Relaxed structures: Cu6Sn5 with Ag on 4 of 12 Cu sites and In on 5 of 10 Sn sites

The cell and atoms relaxed within their starting symmetry. The learned potential PET-MAD chose the sites of any additives.

The crystal (Ag4Cu8In5Sn5), relaxed in r2SCAN:
22
Lattice="6.7048 0.098 0.0287 2.7234 6.2199 0.0222 1.3316 0.8804 10.0196" pbc="T T T"
In 5.1 4.65 0.422
Ag 2.032 1.362 1.127
Sn 8.234 4.207 1.619
Cu 3.955 2.875 2.12
In 6.17 1.543 2.58
Cu 3.703 5.437 2.59
Cu 5.958 4.209 3.059
Sn 3.175 0.695 3.62
Cu 8.068 5.41 3.995
In 3.691 3.804 4.699
Ag 10.088 6.747 5.06
Sn 7.069 3.38 5.378
Cu 2.673 1.789 6.08
Sn 7.579 6.512 6.453
Cu 4.814 2.994 6.997
Cu 7.068 1.759 7.495
In 4.579 5.643 7.481
Cu 6.813 4.325 7.94
Sn 2.549 3 8.456
Ag 8.725 5.839 8.951
In 5.652 2.556 9.646
Ag 8.036 0.983 10.044
